Relaxed structures: amorphous Co87Y13

A learned potential made each cell by melting and quenching, and DFT then relaxed it at 0 K.

A cell of the glass, with its volume free (Co87Y13), relaxed in r2SCAN:
100
Lattice="10.9732 0 0 0 10.9732 0 0 0 10.9732" pbc="T T T"
Co 5.856 1.748 0.036
Co 4.348 10.815 0.002
Co 8.35 2.57 0.214
Co 4.317 3.525 0.191
Co 9.24 4.928 0.198
Co 3.146 5.562 0.224
Co 1.612 7.434 0.175
Co 2.072 9.826 0.207
Co 9.558 0.516 0.37
Co 8.745 7.454 0.439
Co 10.629 9.165 0.576
Co 7.034 5.785 0.921
Co 0.715 0.45 1.308
Co 8.176 9.741 1.26
Co 10.71 6.685 1.399
Co 3.852 8.896 1.488
Co 6.203 3.542 1.603
Co 4.89 6.864 1.566
Co 5.86 10.426 1.707
Y 1.97 3.168 1.816
Co 7.502 1.186 1.991
Co 4.674 1.859 2.011
Co 3.076 0.234 2.084
Co 10.137 2.156 2.07
Co 1.923 6.037 2.142
Co 7.052 7.824 2.17
Co 10.595 4.498 2.294
Co 8.375 3.72 2.356
Co 4.252 4.815 2.371
Co 8.752 6.037 2.564
Co 9.804 10.695 2.625
Y 1.214 8.783 2.732
Co 9.347 8.317 2.76
Co 6.525 5.202 3.286
Co 5.371 8.681 3.36
Co 7.528 10.017 3.521
Co 3.361 7.314 3.575
Co 5.478 0.536 3.762
Co 6.614 2.771 3.792
Co 3.576 10.007 3.961
Y 1.175 0.741 4.16
Co 2.343 5.092 4.218
Co 0.414 3.519 4.319
Y 8.98 1.643 4.598
Y 3.944 2.974 4.594
Co 8.483 4.47 4.656
Co 4.778 5.921 4.656
Y 10.753 6.244 4.724
Y 7.384 7.301 4.966
Co 1.974 8.97 5.44
Y 9.993 9.448 5.367
Co 6.054 9.951 5.374
Co 4.355 8.373 5.563
Co 6.284 1.478 5.702
Co 6.358 4.338 5.687
Co 2.676 6.757 5.903
Co 1.429 4.603 6.321
Co 1.018 2.299 6.365
Co 10.039 3.751 6.441
Y 3.691 0.383 6.544
Co 4.104 4.815 6.577
Co 7.912 2.781 6.897
Co 8.314 5.386 6.925
Co 0.539 7.704 7.13
Co 10.394 0.931 7.205
Co 1.188 10.354 7.229
Co 5.292 2.635 7.365
Y 7.673 10.612 7.517
Co 2.816 3.185 7.584
Co 2.942 8.582 7.569
Y 5.541 6.847 7.669
Co 8.984 7.577 7.67
Co 5.062 9.44 7.691
Co 10.367 5.653 8.005
Co 6.586 4.437 8.1
Co 10.199 9.538 8.128
Co 0.334 3.503 8.45
Co 1.55 1.459 8.587
Y 2.201 6.024 8.636
Co 5.483 0.225 9.014
Co 7.005 2.137 8.957
Co 8.96 3.828 8.972
Co 4.407 4.268 8.962
Co 9.357 1.479 9.116
Co 2.914 10.533 9.099
Co 1.213 8.791 9.242
Co 3.997 1.926 9.286
Co 8.018 6.106 9.429
Co 10.399 7.285 9.736
Co 0.303 10.947 9.811
Co 2.209 3.476 9.953
Co 3.573 8.291 10.006
Co 8.992 9.44 9.954
Co 5.258 5.912 10.34
Co 6.727 4.07 10.355
Y 6.294 8.589 10.433
Co 7.437 0.227 10.451
Co 10.848 2.609 10.685
Co 2.382 1.232 10.848
Co 0.642 5.042 10.87

A cell of the glass, with its volume free (Co87Y13), relaxed in r2SCAN:
100
Lattice="10.9809 0 0 0 10.9809 0 0 0 10.9809" pbc="T T T"
Co 7.68 1.46 0.141
Co 1.768 4.245 0.604
Co 10.108 5.943 0.621
Co 6.986 3.7 0.757
Y 2.919 8.543 0.796
Co 7.593 6.429 0.884
Y 10.543 8.678 0.865
Co 3.245 2.471 1.027
Y 9.959 3.247 1.138
Co 5.721 8.149 1.269
Co 1.955 0.215 1.41
Y 4.672 5.556 1.421
Y 5.272 0.085 1.575
Co 1.332 6.323 1.732
Co 8.536 10.762 1.824
Co 10.646 0.613 2.055
Co 1.248 2.353 2.318
Co 5.128 3.076 2.487
Co 7.494 8.636 2.481
Co 7.892 4.811 2.649
Co 9.073 6.989 2.8
Co 2.723 4.106 2.878
Y 7.736 2.083 2.965
Co 3.224 1.293 3.181
Co 2.233 9.722 3.251
Co 6.594 6.501 3.44
Co 0.712 7.987 3.356
Co 9.621 9.326 3.533
Co 2.665 6.65 3.576
Y 10.966 5.097 3.679
Co 0.935 0.392 3.947
Co 7.37 10.437 3.963
Co 10.469 2.375 4.08
Co 4.57 5.404 4.132
Y 4.782 8.555 4.072
Co 5.394 1.175 4.192
Co 9.544 0.418 4.473
Co 1.761 2.592 4.644
Co 4.048 3.072 4.569
Co 6.48 4.068 4.623
Co 7.591 8.155 4.854
Co 8.302 5.788 5.047
Co 9.922 7.588 5.057
Co 2.424 4.786 5.224
Co 8.959 3.607 5.281
Co 0.541 9.482 5.309
Co 1.383 7.127 5.428
Co 7.582 1.516 5.513
Co 6.165 6.309 5.848
Co 6.101 10.692 5.803
Y 3.164 0.063 5.891
Co 3.729 6.727 6.005
Co 0.24 3.531 6.161
Co 0.396 1.092 6.283
Co 5.174 2.162 6.315
Co 4.645 4.509 6.361
Co 10.401 5.688 6.372
Y 8.918 9.99 6.67
Co 7.091 3.411 6.831
Co 2.732 2.76 6.902
Co 2.475 8.372 7.034
Co 9.264 2.026 7.136
Co 8.568 7.101 7.149
Co 10.951 7.86 7.228
Co 6.673 1.026 7.624
Y 5.713 8.659 7.562
Co 0.886 10.022 7.592
Y 1.869 5.427 7.832
Co 9.363 4.289 7.888
Co 7.136 5.419 7.861
Co 4.891 6.007 8.149
Co 4.321 1.29 8.348
Co 0.502 2.801 8.273
Co 1.967 1.035 8.441
Co 4.839 3.607 8.472
Co 10.593 0.622 8.648
Co 3.01 9.907 8.781
Co 8.309 0.545 9.049
Co 10.219 6.616 9.107
Co 3.408 7.548 9.146
Co 9.96 9.221 9.097
Co 7.224 2.948 9.179
Co 1.168 8.265 9.241
Co 7.903 6.922 9.462
Co 9.507 2.514 9.585
Co 2.755 2.978 9.58
Co 5.941 0.565 9.805
Co 0.105 4.412 9.875
Co 6.149 5.009 9.99
Co 3.552 5.164 9.989
Co 8.543 4.788 10.106
Co 4.839 9.538 10.11
Co 5.519 7.249 10.18
Co 1.075 10.481 10.188
Co 3.324 0.65 10.439
Co 1.435 6.324 10.46
Y 7.563 9.353 10.586
Co 0.938 1.855 10.668
Co 5.156 2.656 10.685
Co 9.803 0.35 10.871

A cell of the glass, with its volume free (Co87Y13), relaxed in r2SCAN:
100
Lattice="10.9867 0 0 0 10.9867 0 0 0 10.9867" pbc="T T T"
Co 3.665 7.156 0.045
Co 8.8 7.37 0.021
Co 3.919 2.277 0.06
Co 5.595 5.859 0.191
Co 8.943 9.821 0.236
Co 8.94 1.216 0.265
Co 1.548 6.021 0.255
Co 6.448 2.139 0.406
Co 10.833 4.161 0.422
Co 4.919 0.202 0.613
Co 3.48 9.4 0.705
Co 10.919 8.5 0.798
Co 2.153 3.712 0.925
Y 6.261 8.444 1.003
Co 4.895 3.937 1.176
Co 1.441 10.372 1.389
Co 10.412 6.312 1.574
Co 1.959 7.821 1.697
Co 2.786 1.26 1.772
Co 3.299 5.576 1.796
Co 8.292 2.496 2.002
Co 10.23 10.463 2.131
Co 8.094 6.306 2.276
Co 9.109 8.365 2.318
Y 7.423 10.896 2.271
Y 0.138 2.056 2.411
Co 6.906 4.22 2.384
Co 5.777 6.314 2.582
Co 0.739 4.789 2.764
Co 3.884 7.553 2.817
Co 9.393 4.392 2.854
Y 5.289 1.981 3.212
Co 2.695 3.56 3.178
Co 0.549 8.676 3.283
Y 3.619 10.144 3.383
Co 4.668 4.604 3.47
Co 1.9 6.476 3.735
Co 7.209 8.023 3.735
Co 0.744 10.792 4.148
Co 2.544 1.654 4.344
Co 5.133 7.926 4.688
Y 8.55 2.115 4.835
Y 9.099 9.81 4.768
Co 6.104 10.146 4.78
Co 10.48 3.948 4.936
Y 10.179 6.678 4.882
Y 6.951 5.123 4.953
Co 2.655 8.298 5.046
Co 3.817 5.914 5.1
Co 1.741 4.287 5.3
Co 4.083 3.447 5.399
Co 0.487 1.813 5.518
Co 4.46 0.858 5.729
Co 0.585 9.017 5.933
Co 2.062 10.858 6.109
Co 1.818 6.588 6.283
Co 4.379 9.581 6.271
Co 2.549 2.225 6.644
Co 10.453 0.173 6.721
Co 9.103 4.536 6.739
Y 6.868 7.782 6.828
Co 4.058 7.13 7.015
Co 5.196 4.84 7.082
Co 7.148 3.134 7.249
Y 6.956 0.237 7.318
Co 0.543 3.31 7.325
Co 4.884 2.492 7.418
Co 2.492 8.787 7.449
Co 9.534 9.092 7.425
Co 9.484 2.145 7.505
Co 2.906 4.623 7.526
Co 0.266 5.502 7.493
Co 3.49 0.351 7.903
Co 0.419 7.717 7.909
Co 7.283 5.18 8.189
Co 9.113 6.747 8.307
Co 0.994 1.297 8.401
Co 0.829 10.047 8.384
Co 9.774 4.314 8.892
Co 2.329 6.569 8.908
Co 9.373 0.106 8.96
Co 2.966 2.617 8.96
Co 4.882 6.146 8.957
Co 7.885 9.032 9.219
Y 4.72 9.129 9.172
Co 7.754 2.147 9.283
Co 5.145 1.207 9.414
Co 5.512 3.67 9.465
Co 1.197 4.219 9.472
Co 6.98 6.968 9.637
Co 10.226 8.697 9.612
Co 10.296 2.305 9.788
Co 10.718 6.275 9.944
Co 2.687 0.106 10.13
Co 1.728 8.587 10.119
Co 3.46 4.738 10.205
Co 7.022 10.974 10.298
Co 0.093 10.931 10.58
Co 1.393 1.941 10.736
Y 8.103 4.508 10.949

A cell of the glass, with its volume free (Co87Y13), relaxed in r2SCAN:
100
Lattice="10.9639 0 0 0 10.9639 0 0 0 10.9639" pbc="T T T"
Co 7.12 3.387 0.05
Co 4.106 9.34 0.112
Co 7.717 8.849 0.155
Co 5.916 5.397 0.437
Co 2.217 8.073 0.424
Co 0.148 7.066 0.593
Co 4.185 0.807 0.719
Co 9.243 4.855 0.887
Co 3.83 6.131 0.892
Co 5.626 7.822 0.933
Y 0.783 3.677 0.989
Co 8.98 2.408 1.175
Co 6.04 10.281 1.211
Co 7.742 6.625 1.261
Co 0.234 10.172 1.322
Co 1.973 1.199 1.475
Co 6.618 1.544 1.519
Co 8.759 10.762 1.504
Y 4.066 3.509 1.768
Co 9.595 8.265 1.766
Co 2.837 10.034 1.854
Co 1.815 6.171 2.032
Co 10.663 1.241 2.357
Co 3.581 7.817 2.431
Co 10.365 5.962 2.575
Co 1.067 8.477 2.602
Co 7.475 8.689 2.554
Y 7.346 4.18 2.86
Co 5.775 6.67 2.999
Co 5.326 9.061 3.235
Co 8.458 1.647 3.372
Co 9.919 9.96 3.414
Co 7.146 10.782 3.376
Co 10.235 3.297 3.462
Co 3.692 5.644 3.542
Co 1.357 10.918 3.5
Y 4.479 0.832 3.555
Co 1.642 2.32 3.625
Co 8.3 6.799 3.616
Co 1.35 4.777 3.793
Co 3.114 9.392 4.144
Co 10.391 7.766 4.198
Co 1.993 7.179 4.28
Co 3.546 3.441 4.636
Co 9.862 5.217 4.72
Co 8.266 9.169 4.928
Co 4.345 7.517 5.03
Co 5.943 2.997 5.108
Co 1.102 9.208 5.187
Co 8.669 3.104 5.314
Co 6.656 7.428 5.294
Co 7.165 0.983 5.374
Co 5.201 5.228 5.358
Co 6.002 9.745 5.423
Y 10.355 0.723 5.484
Co 7.511 5.128 5.477
Co 2.364 0.873 5.563
Co 2.765 5.506 5.76
Co 0.522 6.501 5.939
Co 8.959 7.045 5.933
Co 4.931 1.158 6.137
Y 0.793 3.447 6.113
Co 3.769 9.849 6.287
Co 10.142 9.082 6.354
Co 2.715 7.767 6.754
Co 8.237 0.176 7.191
Co 1.479 10.137 7.23
Co 5.259 8.119 7.332
Y 3.718 3.256 7.49
Co 6.646 6.057 7.45
Y 9.517 5.062 7.642
Co 4.239 6.004 7.574
Co 5.923 10.63 7.645
Y 7.027 2.836 7.74
Co 3.317 0.559 7.818
Co 1.17 1.441 8.044
Co 1.901 5.459 8.069
Y 8.076 8.565 8.062
Co 9.851 1.918 8.183
Co 10.32 10.59 8.387
Y 0.603 7.829 8.646
Co 3.618 9.198 8.613
Co 0.926 3.515 9.087
Co 5.666 4.838 9.177
Co 4.776 0.428 9.547
Co 5.83 9.23 9.646
Co 4.121 7.109 9.664
Co 6.6 7.045 9.788
Co 7.979 5.181 9.853
Y 7.734 0.586 10.015
Co 9.415 3.229 9.953
Co 3.582 4.454 10.018
Co 10.661 5.354 9.98
Co 2.727 2.27 10.15
Y 1.797 10.637 10.091
Co 5.154 2.617 10.26
Co 1.911 5.895 10.422
Co 9.152 7.149 10.357
Co 9.9 9.53 10.493
Co 10.535 1.182 10.742
